Relaxed structures: Ti5AlSn2

Films of Ti5AlSn2 were cut with (100) or (101) faces. Each has the bulk's composition, and bare surfaces. Indices refer to the conventional cell of the ordered crystal (I4/mcm). The in-plane lattice was held at the bulk's, and all atoms relaxed.

Ti5AlSn2 (I4/mcm), relaxed in r2SCAN:
{"group": "I4/mcm", "cell": {"a": 10.541, "c": 5.18}, "sites": [["Al", "4a", 0, 0, 0.25], ["Sn", "8h", 0.1647, 0.3353, 0.5], ["Ti", "4b", 0, 0.5, 0.25], ["Ti", "16k", 0.0754, 0.2184, 0]]}

Ti5AlSn2 (I4/mcm), relaxed in PBEsol:
{"group": "I4/mcm", "cell": {"a": 10.475, "c": 5.119}, "sites": [["Al", "4a", 0, 0, 0.25], ["Sn", "8h", 0.1651, 0.3349, 0.5], ["Ti", "4b", 0, 0.5, 0.25], ["Ti", "16k", 0.075, 0.2188, 0]]}

Ti5AlSn2 (I4/mcm), relaxed in r2SCAN+D3(BJ)-ATM:
{"group": "I4/mcm", "cell": {"a": 10.502, "c": 5.154}, "sites": [["Al", "4a", 0, 0, 0.25], ["Sn", "8h", 0.1648, 0.3352, 0.5], ["Ti", "4b", 0, 0.5, 0.25], ["Ti", "16k", 0.0753, 0.2184, 0]]}

The (100) surface of Ti5AlSn2 (I4/mcm), 10.5 Å film, relaxed in r2SCAN:
32
Lattice="5.1801 0 0 0 10.5405 0 0 0 22.8196" pbc="T T F"
Sn 2.591 1.819 6.927
Ti 2.59 4.522 6.87
Ti 0 6.018 6.87
Sn 0.001 8.721 6.927
Ti 0.001 3.14 7.841
Ti 2.591 7.4 7.841
Ti 1.295 0 8.693
Ti 3.885 0 8.693
Al 1.295 5.27 9.037
Al 3.885 5.27 9.037
Ti 2.59 2.956 9.579
Ti 0 7.585 9.579
Sn 0 1.782 10.404
Sn 2.59 8.759 10.404
Ti 0 4.461 11.294
Ti 2.591 6.08 11.294
Ti 2.59 0.81 11.526
Ti 0 9.731 11.526
Sn 2.591 3.489 12.416
Sn 0.001 7.052 12.416
Ti 0.001 2.314 13.24
Ti 2.591 8.226 13.24
Al 1.295 0 13.783
Al 3.885 0 13.783
Ti 1.295 5.27 14.126
Ti 3.885 5.27 14.126
Ti 2.59 2.13 14.978
Ti 0 8.41 14.978
Ti 0.001 0.748 15.95
Sn 0 3.451 15.893
Sn 2.59 7.09 15.893
Ti 2.591 9.792 15.95

The (100) surface of Ti5AlSn2 (I4/mcm), 10.5 Å film, relaxed in PBEsol:
32
Lattice="5.1187 0 0 0 10.4746 0 0 0 22.8196" pbc="T T F"
Sn 2.561 1.785 6.934
Ti 2.558 4.476 6.929
Ti 5.117 5.999 6.929
Sn 0.002 8.69 6.934
Ti 0.002 3.11 7.866
Ti 2.561 7.365 7.866
Ti 1.28 0.001 8.728
Ti 3.839 -0.001 8.728
Al 1.28 5.238 9.082
Al 3.839 5.236 9.082
Ti 2.558 2.922 9.569
Ti 5.117 7.552 9.569
Sn 5.118 1.785 10.421
Sn 2.559 8.69 10.421
Ti 0.001 4.431 11.333
Ti 2.56 6.043 11.333
Ti 2.559 0.806 11.487
Ti 0 9.669 11.487
Sn 2.561 3.453 12.398
Sn 0.001 7.022 12.398
Ti 0.002 2.315 13.251
Ti 2.561 8.16 13.251
Al 1.28 -0.001 13.737
Al 3.84 0.001 13.737
Ti 1.28 5.236 14.091
Ti 3.839 5.238 14.091
Ti 2.558 2.127 14.953
Ti 5.117 8.347 14.953
Ti 0.002 0.762 15.891
Sn 5.117 3.452 15.886
Sn 2.558 7.022 15.886
Ti 2.561 9.713 15.891

The (100) surface of Ti5AlSn2 (I4/mcm), 10.5 Å film, relaxed in r2SCAN+D3(BJ)-ATM:
32
Lattice="5.1545 0 0 0 10.5014 0 0 0 22.8196" pbc="T T F"
Sn 2.578 1.807 6.932
Ti 2.578 4.506 6.878
Ti 0 5.995 6.878
Sn 0 8.695 6.932
Ti 0 3.122 7.852
Ti 2.578 7.38 7.852
Ti 1.289 0 8.707
Ti 3.866 0 8.707
Al 1.289 5.251 9.044
Al 3.866 5.251 9.044
Ti 2.578 2.942 9.582
Ti 0 7.559 9.582
Sn 0 1.777 10.413
Sn 2.578 8.724 10.413
Ti 0 4.445 11.294
Ti 2.578 6.056 11.294
Ti 2.578 0.806 11.525
Ti 0 9.696 11.525
Sn 2.578 3.473 12.407
Sn 0 7.028 12.407
Ti 0 2.309 13.238
Ti 2.578 8.193 13.238
Al 1.289 0 13.776
Al 3.866 0 13.776
Ti 1.289 5.251 14.113
Ti 3.866 5.251 14.113
Ti 2.578 2.129 14.968
Ti 0 8.372 14.968
Ti 0 0.745 15.942
Sn 0 3.444 15.888
Sn 2.578 7.058 15.888
Ti 2.577 9.757 15.942

The (101) surface of Ti5AlSn2 (I4/mcm), 11.5 Å film, relaxed in r2SCAN:
40
Lattice="7.8905 -0.004 0 -0.8462 7.8449 0 0 0 23.8062" pbc="T T F"
Sn 2.056 2.903 6.84
Ti 5.831 5.711 6.751
Al 0.405 6.67 7.154
Ti 7.75 1.247 7.33
Ti 4.806 3.023 7.271
Sn 5.153 0.089 7.481
Ti 3.012 5.464 7.551
Ti -0.231 4.08 8.082
Ti 2.648 0.665 8.65
Sn 5.235 4.703 9.365
Ti 6.639 7.151 9.356
Ti 5.657 1.964 9.493
Al 1.251 5.951 9.539
Ti 2.69 3.611 9.724
Sn 0.503 1.907 10.047
Ti 3.743 6.83 10.361
Ti -0.35 4.374 11.126
Sn 3.728 1.397 11.471
Ti 0.654 7.522 11.688
Ti 6.453 1.253 11.903
Al 2.13 5.227 11.903
Ti 4.569 4.005 12.118
Sn 6.041 6.404 12.336
Ti 1.546 2.671 12.68
Ti 3.551 7.003 13.445
Sn 6.892 3.252 13.76
Ti 0.462 5.612 14.082
Ti 7.245 0.537 14.313
Al 2.943 4.431 14.267
Sn 2.123 0.414 14.441
Ti 4.407 2.072 14.45
Ti 5.429 5.252 15.157
Ti 1.241 2.758 15.724
Ti 2.271 6.13 16.255
Sn 4.588 7.681 16.325
Ti 6.308 2.542 16.476
Ti -0.348 7.653 16.535
Al 3.748 3.666 16.653
Sn -0.174 4.906 16.966
Ti 3.061 1.115 17.055

The (101) surface of Ti5AlSn2 (I4/mcm), 11.5 Å film, relaxed in PBEsol:
40
Lattice="7.8365 0.0002 0 -0.8363 7.7918 0 0 0 23.8062" pbc="T T F"
Ti 5.791 5.632 6.82
Sn 2.05 2.867 6.911
Al 0.421 6.629 7.176
Ti 7.673 1.253 7.39
Ti 4.782 2.967 7.364
Sn 5.12 0.071 7.523
Ti 3.026 5.401 7.606
Ti -0.227 4.05 8.122
Ti 2.65 0.655 8.699
Sn 5.219 4.671 9.423
Ti 6.614 7.108 9.36
Ti 5.63 1.939 9.527
Al 1.255 5.903 9.552
Ti 2.697 3.584 9.756
Sn 0.518 1.9 10.065
Ti 3.721 6.793 10.368
Ti -0.33 4.345 11.14
Sn 3.704 1.387 11.493
Ti 0.652 7.468 11.67
Ti 6.415 1.254 11.903
Al 2.127 5.204 11.903
Ti 4.536 3.979 12.136
Sn 6 6.365 12.313
Ti 1.535 2.669 12.666
Ti 3.537 6.958 13.438
Sn 6.85 3.251 13.741
Ti 0.456 5.597 14.05
Ti 7.18 0.547 14.28
Al 2.915 4.411 14.255
Sn 2.104 0.429 14.383
Ti 4.378 2.077 14.446
Ti 5.385 5.239 15.108
Ti 1.231 2.739 15.684
Ti 2.228 6.119 16.201
Sn 4.541 7.632 16.283
Ti 6.28 2.504 16.417
Ti -0.38 7.605 16.442
Al 3.726 3.66 16.63
Sn -0.188 4.877 16.896
Ti 2.998 1.101 16.986

The (101) surface of Ti5AlSn2 (I4/mcm), 11.5 Å film, relaxed in r2SCAN+D3(BJ)-ATM:
40
Lattice="7.8602 -0.0031 0 -0.842 7.815 0 0 0 23.8062" pbc="T T F"
Ti 5.815 5.684 6.762
Sn 2.054 2.886 6.85
Al 0.409 6.647 7.167
Ti 7.719 1.242 7.341
Ti 4.797 3.004 7.286
Sn 5.135 0.084 7.496
Ti 3.001 5.439 7.563
Ti -0.223 4.062 8.098
Ti 2.643 0.664 8.667
Sn 5.217 4.686 9.375
Ti 6.619 7.122 9.372
Ti 5.632 1.953 9.507
Al 1.249 5.929 9.548
Ti 2.68 3.596 9.734
Sn 0.503 1.899 10.055
Ti 3.732 6.805 10.369
Ti -0.346 4.357 11.127
Sn 3.71 1.391 11.474
Ti 0.651 7.493 11.691
Ti 6.426 1.247 11.903
Al 2.123 5.208 11.903
Ti 4.551 3.989 12.116
Sn 6.018 6.376 12.332
Ti 1.54 2.663 12.679
Ti 3.539 6.979 13.438
Sn 6.865 3.241 13.751
Ti 0.46 5.59 14.072
Ti 7.214 0.532 14.3
Al 2.933 4.417 14.258
Sn 2.115 0.414 14.431
Ti 4.387 2.068 14.435
Ti 5.409 5.237 15.14
Ti 1.233 2.754 15.708
Ti 2.258 6.107 16.243
Sn 4.566 7.654 16.31
Ti 6.284 2.531 16.465
Ti -0.354 7.632 16.52
Al 3.736 3.658 16.639
Ti 3.044 1.116 17.045
Sn -0.179 4.892 16.956
